Relaxed structures: Fd-3m LaPt2(111) on R-3m PtCoO2(01-12)

4 cells of LaPt2(111) on 6 of PtCoO2(01-12), with [10-1] along [2-1-10]; the film is strained by +2.1% and −3.3% in the plane and +0.8% along its normal. The learned potential PET-MAD placed the film on the substrate, for up to three pairs of terminations. DFT then relaxed up to 6 Å on each side of the interface, with the rest of the substrate held and the rest of the film rigid, and the same atoms of each slab alone.

The interface (30 Co, 24 La, 60 O and 78 Pt atoms), relaxed in r2SCAN+rVV10:
192
Lattice="5.6307 0 0 0 18.4746 0 0 0 38.4" pbc="T T F"
O 1.41 2.413 7.365
O 4.225 2.413 7.365
O 1.41 8.571 7.365
O 4.225 8.571 7.365
O 1.41 14.73 7.365
O 4.225 14.73 7.365
Pt 1.409 0.534 7.92
Pt 4.224 0.534 7.92
Co 0.003 3.49 7.876
Co 2.818 3.49 7.876
Pt 1.409 6.692 7.92
Pt 4.224 6.692 7.92
Co 0.003 9.648 7.876
Co 2.818 9.648 7.876
Pt 1.409 12.851 7.92
Pt 4.224 12.851 7.92
Co 0.003 15.806 7.876
Co 2.818 15.806 7.876
O 1.41 4.723 8.332
O 4.226 4.723 8.332
O 1.41 10.881 8.332
O 4.226 10.881 8.332
O 1.41 17.039 8.332
O 4.226 17.039 8.332
O 0.001 3.092 9.681
O 2.816 3.092 9.681
O 0.001 9.25 9.681
O 2.816 9.25 9.681
O 0.001 15.408 9.681
O 2.816 15.408 9.681
Pt 2.814 1.155 10.224
Pt 5.63 1.155 10.224
Co 1.408 4.237 10.18
Co 4.223 4.237 10.18
Pt 2.814 7.313 10.224
Pt 5.63 7.313 10.224
Co 1.408 10.395 10.18
Co 4.223 10.395 10.18
Pt 2.814 13.471 10.224
Pt 5.63 13.471 10.224
Co 1.408 16.554 10.18
Co 4.223 16.554 10.18
O 0 5.376 10.718
O 2.816 5.376 10.718
O 0 11.535 10.718
O 2.816 11.535 10.718
O 0 17.693 10.718
O 2.816 17.693 10.718
O 1.409 3.728 12.008
O 4.224 3.728 12.008
O 1.409 9.886 12.008
O 4.224 9.886 12.008
O 1.409 16.044 12.008
O 4.224 16.044 12.008
Pt 1.408 1.792 12.53
Pt 4.223 1.792 12.53
Co 0 4.871 12.53
Co 2.815 4.871 12.53
Pt 1.408 7.95 12.53
Pt 4.223 7.95 12.53
Co 0 11.029 12.53
Co 2.815 11.029 12.53
Pt 1.408 14.108 12.53
Pt 4.223 14.108 12.53
Co 0 17.187 12.53
Co 2.815 17.187 12.53
O 1.404 12.183 13.042
O 4.227 12.183 13.041
O 1.411 6.023 13.05
O 4.22 6.023 13.05
O 1.406 18.335 13.074
O 4.224 18.335 13.074
O 0 4.38 14.349
O 0 10.536 14.346
O 2.815 10.535 14.341
O 2.815 4.379 14.355
O 0 16.676 14.373
O 2.815 16.687 14.364
Pt 0 2.414 14.816
Pt 2.815 2.42 14.816
Pt 0 8.596 14.82
Pt 2.815 14.744 14.804
Co 1.409 5.554 14.892
Co 4.222 5.555 14.892
Pt 2.815 8.602 14.88
Co 1.405 11.691 14.862
Co 4.226 11.691 14.862
Pt 0 14.742 14.903
Co 1.403 17.825 14.923
Co 4.228 17.825 14.923
O 0 6.704 15.345
O 2.815 12.843 15.298
O 0 0.502 15.395
O 2.816 0.501 15.382
O 2.815 6.696 15.431
O 0 12.828 15.429
O 1.396 5.093 16.724
O 4.235 5.093 16.724
O 1.415 11.158 16.667
O 4.216 11.158 16.667
O 1.394 17.285 16.822
O 4.237 17.285 16.822
Pt 1.389 3.157 17.108
Pt 4.242 3.157 17.107
Pt 1.409 9.255 17.238
Pt 4.222 9.255 17.238
Co 0 6.179 17.326
Co 0 12.175 17.345
Co 2.815 12.274 17.258
Pt 1.429 15.235 17.308
Pt 4.202 15.235 17.308
Co 2.815 18.454 17.308
Co 0 0.115 17.399
Co 2.815 6.163 17.389
O 1.445 1.232 17.687
O 4.186 1.232 17.687
O 1.436 7.345 17.897
O 4.195 7.345 17.897
O 1.39 13.303 17.985
O 4.241 13.303 17.985
La 0.001 16.7 19.222
La 2.816 2.066 19.41
La 2.816 11.464 19.392
Pt 0.001 10.202 19.7
La 0.001 3.968 19.766
La 0 7.074 19.772
La 2.815 8.288 19.814
Pt 2.816 15.191 19.764
Pt 2.816 5.356 19.951
La 0 13.485 20.004
Pt 0.001 0.889 20.084
La 2.816 17.727 20.824
Pt 1.396 10.907 22.032
Pt 4.236 10.907 22.031
Pt 2.816 13.215 22.023
Pt 2.816 3.909 22.18
Pt 0.001 8.616 22.197
Pt 1.391 15.46 22.181
Pt 4.241 15.46 22.181
Pt 1.395 1.642 22.272
Pt 4.237 1.642 22.271
Pt 1.441 6.233 22.254
Pt 4.191 6.233 22.255
Pt 0.001 17.791 22.314
La 2.816 8.628 23.637
La 0 3.953 23.67
La 0 13.119 23.663
La 2.816 17.791 23.994
Pt 0.001 7.037 24.444
Pt 2.816 11.646 24.361
Pt 2.816 2.388 24.468
Pt 0.001 16.179 24.45
La 0 0.811 24.968
La 2.815 5.43 24.968
La 0 10.048 24.968
La 2.815 14.667 24.968
Pt 2.817 0.829 26.661
Pt 1.408 3.138 26.668
Pt 4.228 3.136 26.668
Pt 0.001 5.447 26.661
Pt 1.413 7.755 26.668
Pt 4.223 7.757 26.668
Pt 2.817 10.066 26.661
Pt 1.408 12.375 26.668
Pt 4.228 12.373 26.668
Pt 0.001 14.685 26.661
Pt 1.413 16.992 26.668
Pt 4.223 16.994 26.668
La 0.001 0.801 28.383
La 2.817 5.42 28.383
La 0.001 10.039 28.383
La 2.817 14.657 28.383
Pt 0.001 3.881 28.873
Pt 2.816 8.5 28.873
Pt 0.001 13.119 28.873
Pt 2.816 17.737 28.873
La 2.814 2.285 29.976
La 5.63 6.903 29.976
La 2.814 11.522 29.976
La 5.63 16.141 29.976
Pt 0.004 2.272 31.054
Pt 1.445 4.605 31.076
Pt 4.195 4.604 31.077
Pt 2.819 6.891 31.054
Pt 1.38 9.223 31.077
Pt 4.261 9.224 31.076
Pt 0.004 11.509 31.054
Pt 1.445 13.843 31.076
Pt 4.195 13.841 31.077
Pt 2.819 16.128 31.054
Pt 1.38 18.46 31.077
Pt 4.261 18.461 31.076

The strained slab of Fd-3m LaPt2(111) alone (24 La and 48 Pt atoms), relaxed in r2SCAN+rVV10:
72
Lattice="5.6307 0 0 0 18.4746 0 0 0 25.6" pbc="T T F"
La 2.819 2.442 6.963
La 0.004 7.061 6.963
La 2.819 11.68 6.963
La 0.004 16.298 6.963
Pt 0.004 0.812 7.516
Pt 2.82 5.43 7.516
Pt 0.004 10.049 7.516
Pt 2.82 14.667 7.516
La 0.004 3.895 8.161
La 2.82 8.514 8.161
La 0.004 13.132 8.161
La 2.82 17.751 8.161
Pt 1.421 1.595 9.776
Pt 4.218 1.595 9.775
Pt 2.82 3.902 9.804
Pt 1.403 6.214 9.775
Pt 4.236 6.214 9.776
Pt 0.004 8.521 9.804
Pt 1.421 10.832 9.776
Pt 4.218 10.832 9.775
Pt 2.82 13.139 9.804
Pt 1.403 15.451 9.775
Pt 4.236 15.451 9.776
Pt 0.004 17.758 9.804
La 0.004 3.886 11.521
La 2.819 8.505 11.521
La 0.004 13.124 11.521
La 2.819 17.742 11.521
Pt 2.82 2.33 12.061
Pt 0.004 6.949 12.061
Pt 2.82 11.567 12.061
Pt 0.004 16.186 12.061
La 0.003 0.758 12.607
La 2.818 5.377 12.607
La 0.003 9.995 12.607
La 2.818 14.614 12.607
Pt 2.82 0.776 14.3
Pt 1.411 3.085 14.307
Pt 4.231 3.083 14.307
Pt 0.004 5.395 14.3
Pt 1.416 7.702 14.307
Pt 4.226 7.704 14.307
Pt 2.82 10.013 14.3
Pt 1.411 12.322 14.307
Pt 4.231 12.32 14.307
Pt 0.004 14.632 14.3
Pt 1.416 16.939 14.307
Pt 4.226 16.941 14.307
La 0.004 0.748 16.023
La 2.82 5.367 16.023
La 0.004 9.986 16.023
La 2.82 14.604 16.023
Pt 0.004 3.828 16.512
Pt 2.82 8.447 16.512
Pt 0.004 13.066 16.512
Pt 2.82 17.684 16.512
La 2.817 2.232 17.615
La 0.002 6.85 17.615
La 2.817 11.469 17.615
La 0.002 16.088 17.615
Pt 0.007 2.219 18.694
Pt 1.449 4.553 18.716
Pt 4.198 4.551 18.717
Pt 2.822 6.838 18.694
Pt 1.383 9.17 18.717
Pt 4.264 9.171 18.716
Pt 0.007 11.457 18.694
Pt 1.449 13.79 18.716
Pt 4.198 13.788 18.717
Pt 2.822 16.075 18.694
Pt 1.383 18.407 18.717
Pt 4.264 18.408 18.716

The interface (30 Co, 24 La, 60 O and 78 Pt atoms), relaxed in r2SCAN+rVV10:
192
Lattice="5.6307 0 0 0 18.4746 0 0 0 38.4" pbc="T T F"
O 1.41 2.413 6.766
O 4.225 2.413 6.766
O 1.41 8.571 6.766
O 4.225 8.571 6.766
O 1.41 14.73 6.766
O 4.225 14.73 6.766
Pt 1.409 0.534 7.321
Pt 4.224 0.534 7.321
Co 0.003 3.49 7.277
Co 2.818 3.49 7.277
Pt 1.409 6.692 7.321
Pt 4.224 6.692 7.321
Co 0.003 9.648 7.277
Co 2.818 9.648 7.277
Pt 1.409 12.851 7.321
Pt 4.224 12.851 7.321
Co 0.003 15.806 7.277
Co 2.818 15.806 7.277
O 1.41 4.723 7.733
O 4.226 4.723 7.733
O 1.41 10.881 7.733
O 4.226 10.881 7.733
O 1.41 17.039 7.733
O 4.226 17.039 7.733
O 0.001 3.092 9.081
O 2.816 3.092 9.081
O 0.001 9.25 9.081
O 2.816 9.25 9.081
O 0.001 15.408 9.081
O 2.816 15.408 9.081
Pt 2.814 1.155 9.625
Pt 5.63 1.155 9.625
Co 1.408 4.237 9.581
Co 4.223 4.237 9.581
Pt 2.814 7.313 9.625
Pt 5.63 7.313 9.625
Co 1.408 10.395 9.581
Co 4.223 10.395 9.581
Pt 2.814 13.471 9.625
Pt 5.63 13.471 9.625
Co 1.408 16.554 9.581
Co 4.223 16.554 9.581
O 0 5.376 10.119
O 2.816 5.376 10.119
O 0 11.535 10.119
O 2.816 11.535 10.119
O 0 17.693 10.119
O 2.816 17.693 10.119
O 1.409 3.728 11.409
O 4.224 3.728 11.409
O 1.409 9.886 11.409
O 4.224 9.886 11.409
O 1.409 16.044 11.409
O 4.224 16.044 11.409
Pt 1.408 1.792 11.931
Pt 4.223 1.792 11.931
Co 0 4.871 11.931
Co 2.815 4.871 11.931
Pt 1.408 7.95 11.931
Pt 4.223 7.95 11.931
Co 0 11.029 11.931
Co 2.815 11.029 11.931
Pt 1.408 14.108 11.931
Pt 4.223 14.108 11.931
Co 0 17.187 11.931
Co 2.815 17.187 11.931
O 1.409 6.026 12.444
O 4.224 6.026 12.443
O 1.404 12.177 12.476
O 4.22 12.18 12.464
O 1.408 18.34 12.455
O 4.223 18.34 12.451
O 0.011 4.371 13.739
O 2.826 4.367 13.738
O 2.794 10.527 13.769
O 5.607 10.521 13.767
O 0.002 16.695 13.757
O 2.817 16.696 13.762
Pt 2.824 2.426 14.245
Pt 5.625 14.746 14.246
Pt 0.012 2.435 14.254
Co 1.422 5.521 14.263
Co 4.236 5.521 14.262
Pt 2.814 8.591 14.276
Pt 5.627 8.587 14.278
Co 1.376 11.673 14.318
Co 4.192 11.677 14.308
Pt 2.789 14.758 14.277
Co 1.411 17.852 14.293
Co 4.229 17.861 14.287
O 0.008 0.535 14.799
O 2.819 0.527 14.807
O 0.014 6.664 14.796
O 2.828 6.669 14.786
O 2.765 12.831 14.795
O 5.614 12.832 14.796
O 4.268 4.978 16.048
O 1.42 4.979 16.054
O 4.151 11.177 16.147
O 1.427 17.378 16.116
O 4.228 17.407 16.105
O 1.334 11.168 16.241
Pt 1.434 3.08 16.595
Pt 4.253 3.074 16.582
Co 0.028 6.113 16.63
Pt 4.204 15.498 16.602
Co 0.019 0.007 16.706
Co 2.831 0.068 16.694
Co 2.849 6.009 16.651
Pt 1.427 9.147 16.672
Pt 4.21 9.182 16.666
Co 2.755 12.395 16.689
Co 5.492 12.4 16.701
Pt 1.355 15.455 16.687
O 4.132 13.565 17.123
O 1.456 7.182 17.202
O 4.244 7.207 17.201
O 1.433 1.165 17.269
O 4.241 1.168 17.269
O 1.314 13.502 17.304
Pt 2.909 4.047 18.773
Pt 0.085 17.098 18.821
La 1.105 11.428 18.93
La 0.044 1.979 19.02
Pt 0.083 8.736 19.007
Pt 3.864 12.63 18.973
La 2.877 7.163 19.14
La 2.905 15.73 19.194
Pt 2.984 2.159 20.957
Pt 1.561 4.477 21.038
Pt 4.366 4.514 21.017
Pt 1.563 18.303 20.977
Pt 4.382 18.252 20.973
Pt 0.196 6.8 21.121
Pt 1.565 9.135 21.214
Pt 4.389 9.057 21.237
Pt 3.144 11.376 21.151
Pt 1.71 13.704 21.185
Pt 0.23 15.997 21.245
Pt 4.52 13.702 21.253
La 0.178 2.138 22.528
La 0.215 11.373 22.642
La 3.003 6.73 22.662
La 3.03 16.032 22.7
Pt 3.013 0.573 23.256
Pt 0.173 5.147 23.309
Pt 2.988 9.849 23.397
Pt 0.247 14.438 23.408
La 2.996 3.611 23.818
La 0.178 8.235 23.913
La 3.032 12.878 23.907
La 0.21 17.549 23.886
Pt 1.609 1.327 25.588
Pt 4.43 1.325 25.589
Pt 0.203 3.636 25.582
Pt 1.614 5.943 25.589
Pt 4.425 5.945 25.588
Pt 3.018 8.255 25.582
Pt 1.609 10.564 25.588
Pt 4.43 10.562 25.589
Pt 0.203 12.873 25.582
Pt 1.614 15.181 25.589
Pt 4.425 15.182 25.588
Pt 3.018 17.492 25.582
La 3.017 3.633 27.276
La 0.201 8.252 27.276
La 3.017 12.871 27.276
La 0.201 17.489 27.276
Pt 0.203 2.066 27.845
Pt 3.019 6.685 27.845
Pt 0.203 11.304 27.845
Pt 3.019 15.922 27.845
La 3.015 0.499 28.352
La 0.2 5.118 28.352
La 3.015 9.736 28.352
La 0.2 14.355 28.352
Pt 0.191 0.477 30.129
Pt 1.639 2.785 30.12
Pt 4.424 2.814 30.119
Pt 3.006 5.096 30.129
Pt 1.609 7.432 30.119
Pt 4.454 7.404 30.12
Pt 0.191 9.714 30.129
Pt 1.639 12.023 30.12
Pt 4.424 12.051 30.119
Pt 3.006 14.333 30.129
Pt 4.454 16.641 30.12
Pt 1.609 16.67 30.119
La 3.014 0.517 31.637
La 0.198 5.136 31.637
La 3.014 9.755 31.637
La 0.198 14.373 31.637

The strained slab of Fd-3m LaPt2(111) alone (24 La and 48 Pt atoms), relaxed in r2SCAN+rVV10:
72
Lattice="5.6307 0 0 0 18.4746 0 0 0 25.92" pbc="T T F"
Pt 2.951 3.785 6.612
Pt 0.191 8.378 6.607
Pt 2.938 13.01 6.61
Pt 0.156 17.647 6.611
La 0.16 2.129 6.9
La 2.965 6.768 6.894
La 0.181 11.355 6.902
La 2.965 15.978 6.9
Pt 3.004 2.143 8.821
Pt 1.531 4.402 8.824
Pt 4.346 4.48 8.828
Pt 0.187 6.76 8.828
Pt 4.362 9.026 8.814
Pt 1.54 9.095 8.832
Pt 3.011 11.377 8.824
Pt 1.571 13.667 8.839
Pt 4.384 13.691 8.809
Pt 0.178 15.997 8.819
Pt 1.543 18.326 8.83
Pt 4.359 18.267 8.826
La 0.146 2.119 10.405
La 2.961 6.738 10.404
La 0.151 11.36 10.407
La 2.973 15.976 10.407
Pt 2.967 0.56 11.037
Pt 0.153 5.175 11.036
Pt 2.968 9.793 11.036
Pt 0.152 14.414 11.035
La 2.965 3.615 11.591
La 0.148 8.234 11.592
La 2.969 12.852 11.591
La 0.154 17.472 11.591
Pt 1.558 1.296 13.287
Pt 4.378 1.294 13.287
Pt 0.151 3.605 13.28
Pt 1.562 5.913 13.287
Pt 4.373 5.915 13.287
Pt 2.967 8.224 13.28
Pt 1.558 10.533 13.287
Pt 4.378 10.531 13.287
Pt 0.151 12.843 13.28
Pt 1.562 15.15 13.287
Pt 4.373 15.152 13.287
Pt 2.967 17.461 13.28
La 2.965 3.603 14.975
La 0.149 8.221 14.975
La 2.965 12.84 14.975
La 0.149 17.459 14.975
Pt 0.151 2.036 15.543
Pt 2.967 6.654 15.543
Pt 0.151 11.273 15.543
Pt 2.967 15.892 15.543
La 2.964 0.468 16.05
La 0.148 5.087 16.05
La 2.964 9.705 16.05
La 0.148 14.324 16.05
Pt 0.139 0.446 17.828
Pt 1.587 2.755 17.819
Pt 4.372 2.783 17.818
Pt 2.954 5.065 17.828
Pt 1.557 7.402 17.818
Pt 4.402 7.373 17.819
Pt 0.139 9.684 17.828
Pt 1.587 11.992 17.819
Pt 4.372 12.02 17.818
Pt 2.954 14.302 17.828
Pt 1.557 16.639 17.818
Pt 4.402 16.611 17.819
La 2.962 0.486 19.336
La 0.146 5.105 19.336
La 2.962 9.724 19.336
La 0.146 14.342 19.336

The interface (30 Co, 24 La, 60 O and 78 Pt atoms), relaxed in r2SCAN+rVV10:
192
Lattice="5.6307 0 0 0 18.4746 0 0 0 38.4" pbc="T T F"
O 1.41 2.413 6.505
O 4.225 2.413 6.505
O 1.41 8.571 6.505
O 4.225 8.571 6.505
O 1.41 14.73 6.505
O 4.225 14.73 6.505
Co 0.003 3.49 7.016
Co 2.818 3.49 7.016
Co 0.003 9.648 7.016
Co 2.818 9.648 7.016
Co 0.003 15.806 7.016
Co 2.818 15.806 7.016
Pt 1.409 0.534 7.061
Pt 4.224 0.534 7.061
Pt 1.409 6.692 7.061
Pt 4.224 6.692 7.061
Pt 1.409 12.851 7.061
Pt 4.224 12.851 7.061
O 1.41 4.723 7.472
O 4.226 4.723 7.472
O 1.41 10.881 7.472
O 4.226 10.881 7.472
O 1.41 17.039 7.472
O 4.226 17.039 7.472
O 0.001 3.092 8.821
O 2.816 3.092 8.821
O 0.001 9.25 8.821
O 2.816 9.25 8.821
O 0.001 15.408 8.821
O 2.816 15.408 8.821
Co 1.408 4.237 9.321
Co 4.223 4.237 9.321
Co 1.408 10.395 9.321
Co 4.223 10.395 9.321
Co 1.408 16.554 9.321
Co 4.223 16.554 9.321
Pt 2.814 1.155 9.364
Pt 5.63 1.155 9.364
Pt 2.814 7.313 9.364
Pt 5.63 7.313 9.364
Pt 2.814 13.471 9.364
Pt 5.63 13.471 9.364
O 0 5.376 9.858
O 2.816 5.376 9.858
O 0 11.535 9.858
O 2.816 11.535 9.858
O 0 17.693 9.858
O 2.816 17.693 9.858
O 1.409 3.728 11.149
O 4.224 3.728 11.149
O 1.409 9.886 11.149
O 4.224 9.886 11.149
O 1.409 16.044 11.149
O 4.224 16.044 11.149
Pt 1.408 1.792 11.671
Pt 4.223 1.792 11.671
Co 0 4.871 11.671
Co 2.815 4.871 11.671
Pt 1.408 7.95 11.671
Pt 4.223 7.95 11.671
Co 0 11.029 11.671
Co 2.815 11.029 11.671
Pt 1.408 14.108 11.671
Pt 4.223 14.108 11.671
Co 0 17.187 11.671
Co 2.815 17.187 11.671
O 1.407 6.024 12.194
O 4.224 6.024 12.194
O 1.409 12.182 12.188
O 4.221 12.182 12.188
O 1.406 18.338 12.207
O 4.225 18.338 12.207
O 0 4.372 13.494
O 2.816 4.381 13.49
O 0.001 10.522 13.484
O 2.816 10.523 13.488
O 0 16.692 13.51
O 2.816 16.689 13.507
Pt 2.816 2.419 13.946
Pt 0 2.432 14.009
Co 1.407 5.532 14.03
Co 4.224 5.532 14.03
Pt 0 8.584 13.998
Pt 2.816 8.59 13.999
Co 1.407 11.679 14.014
Co 4.225 11.679 14.014
Pt 0 14.753 13.979
Pt 2.816 14.755 14.029
Co 1.416 17.848 14.056
Co 4.215 17.848 14.056
O 2.816 0.533 14.505
O 2.816 6.683 14.541
O 0.001 12.839 14.485
O 2.816 12.827 14.545
O 0.001 0.518 14.569
O 0.001 6.68 14.561
O 1.409 11.161 15.833
O 4.224 11.161 15.833
O 1.412 5.049 15.853
O 4.221 5.048 15.853
O 1.422 17.354 15.924
O 4.211 17.354 15.924
Pt 1.443 3.111 16.32
Pt 4.189 3.111 16.322
Co 0.001 0.043 16.438
Co 0.001 6.194 16.436
Co 2.817 6.182 16.397
Pt 1.402 9.24 16.352
Pt 4.231 9.24 16.352
Co 0.001 12.267 16.369
Co 2.817 12.312 16.385
Pt 1.404 15.377 16.409
Pt 4.23 15.377 16.409
Co 2.816 0.028 16.579
O 1.415 7.305 17.019
O 4.219 7.305 17.018
O 1.423 13.423 16.955
O 4.21 13.423 16.956
O 1.386 1.185 17.054
O 4.248 1.185 17.056
La 2.823 17.152 18.593
La 0.004 2.369 18.661
La 2.818 8.182 18.773
La 0.004 13.425 18.805
Pt 0.017 17.375 20.633
Pt 1.463 5.871 20.72
Pt 4.207 5.869 20.721
Pt 1.396 10.49 20.721
Pt 4.274 10.493 20.719
Pt 1.453 1.126 20.837
Pt 4.208 1.123 20.837
Pt 2.833 3.551 20.776
Pt 0.016 8.197 20.767
Pt 2.832 12.8 20.8
Pt 1.476 15.119 20.755
Pt 4.184 15.122 20.758
La 0.019 3.571 22.156
La 2.836 8.13 22.257
La 0.02 12.754 22.266
La 2.832 17.353 22.277
Pt 0.02 6.569 22.943
Pt 2.836 11.166 22.946
Pt 2.833 2.008 22.99
Pt 0.018 15.863 22.955
La 0.018 0.427 23.523
La 2.835 5.026 23.505
La 0.02 9.629 23.503
La 2.834 14.233 23.545
Pt 2.833 0.4 25.194
Pt 1.424 2.709 25.2
Pt 4.244 2.707 25.201
Pt 0.018 5.019 25.194
Pt 1.429 7.326 25.201
Pt 4.24 7.328 25.2
Pt 2.833 9.637 25.194
Pt 1.424 11.946 25.2
Pt 4.244 11.944 25.201
Pt 0.018 14.256 25.194
Pt 1.429 16.563 25.201
Pt 4.24 16.565 25.2
La 0.016 0.394 26.877
La 2.831 5.013 26.877
La 0.016 9.631 26.877
La 2.831 14.25 26.877
Pt 0.017 3.451 27.441
Pt 2.832 8.069 27.441
Pt 0.017 12.688 27.441
Pt 2.832 17.307 27.441
La 2.829 1.879 28.062
La 0.013 6.498 28.062
La 2.829 11.117 28.062
La 0.013 15.735 28.062
Pt 0.013 1.868 29.671
Pt 1.427 4.176 29.68
Pt 4.24 4.18 29.671
Pt 2.828 6.487 29.671
Pt 1.425 8.799 29.671
Pt 4.242 8.795 29.68
Pt 0.013 11.106 29.671
Pt 1.427 13.414 29.68
Pt 4.24 13.418 29.671
Pt 2.828 15.724 29.671
Pt 1.425 18.036 29.671
Pt 4.242 18.032 29.68
La 2.841 1.871 31.606
La 0.025 6.489 31.606
La 2.841 11.108 31.606
La 0.025 15.727 31.606
Pt 0.036 0.277 31.896
Pt 2.851 4.895 31.896
Pt 0.036 9.514 31.896
Pt 2.851 14.133 31.896

The strained slab of Fd-3m LaPt2(111) alone (24 La and 48 Pt atoms), relaxed in r2SCAN+rVV10:
72
Lattice="5.6307 0 0 0 18.4746 0 0 0 25.92" pbc="T T F"
La 0.025 3.489 6.6
La 2.838 8.106 6.601
La 0.02 12.726 6.6
La 2.836 17.345 6.599
Pt 4.199 1.056 8.114
Pt 1.358 1.317 8.11
Pt 2.999 3.513 8.132
Pt 1.384 5.674 8.115
Pt 4.173 5.936 8.11
Pt 0.184 8.132 8.133
Pt 4.199 10.294 8.114
Pt 1.358 10.555 8.11
Pt 2.998 12.751 8.133
Pt 1.382 14.912 8.115
Pt 4.172 15.175 8.11
Pt 0.183 17.369 8.133
La 0.016 3.473 9.883
La 2.833 8.092 9.883
La 0.017 12.711 9.882
La 2.832 17.33 9.883
Pt 2.835 1.908 10.377
Pt 0.021 6.527 10.377
Pt 2.836 11.145 10.377
Pt 0.02 15.764 10.377
La 0.024 0.345 10.934
La 2.839 4.963 10.935
La 0.024 9.583 10.934
La 2.839 14.201 10.934
Pt 2.842 0.34 12.643
Pt 1.433 2.649 12.65
Pt 0.027 4.958 12.643
Pt 4.249 7.267 12.65
Pt 2.842 9.577 12.643
Pt 1.433 11.886 12.65
Pt 0.027 14.196 12.643
Pt 4.249 16.505 12.65
Pt 4.253 2.647 12.65
Pt 1.438 7.266 12.65
Pt 4.253 11.884 12.65
Pt 1.438 16.503 12.65
La 0.025 0.334 14.326
La 2.84 4.952 14.326
La 0.025 9.571 14.326
La 2.84 14.19 14.326
Pt 0.026 3.39 14.89
Pt 2.841 8.009 14.89
Pt 0.026 12.628 14.89
Pt 2.841 17.246 14.89
La 2.837 1.819 15.511
La 0.022 6.438 15.511
La 2.837 11.057 15.511
La 0.022 15.675 15.511
Pt 0.022 1.808 17.121
Pt 1.436 4.116 17.13
Pt 4.249 4.12 17.12
Pt 2.837 6.427 17.121
Pt 1.434 8.739 17.12
Pt 4.252 8.735 17.13
Pt 0.022 11.046 17.121
Pt 1.436 13.353 17.13
Pt 4.249 13.357 17.12
Pt 2.837 15.664 17.121
Pt 1.434 17.976 17.12
Pt 4.252 17.972 17.13
La 2.85 1.811 19.056
La 0.034 6.429 19.056
La 2.85 11.048 19.056
La 0.034 15.667 19.056
Pt 0.045 0.217 19.345
Pt 2.861 4.835 19.345
Pt 0.045 9.454 19.345
Pt 2.861 14.072 19.345
